Relaxed crystal structures

Bi3InSe6 (Pm), relaxed in r2SCAN+rVV10:
{"group": "Pm", "cell": {"a": 7.117, "b": 4.088, "c": 9.964, "beta": 103.72}, "sites": [["In", "1a", 0.4, 0, 0.2], ["Bi", "1b", 0.9034, 0.5, 0.2055], ["Bi", "1a", 0.6031, 0, 0.8091], ["Bi", "1b", 0.1076, 0.5, 0.8092], ["Se", "1a", 0.0188, 0, 0.009], ["Se", "1b", 0.492, 0.5, 0.0178], ["Se", "1a", 0.2228, 0, 0.6446], ["Se", "1b", 0.7141, 0.5, 0.6495], ["Se", "1a", 0.7729, 0, 0.3565], ["Se", "1b", 0.2956, 0.5, 0.3457]]}
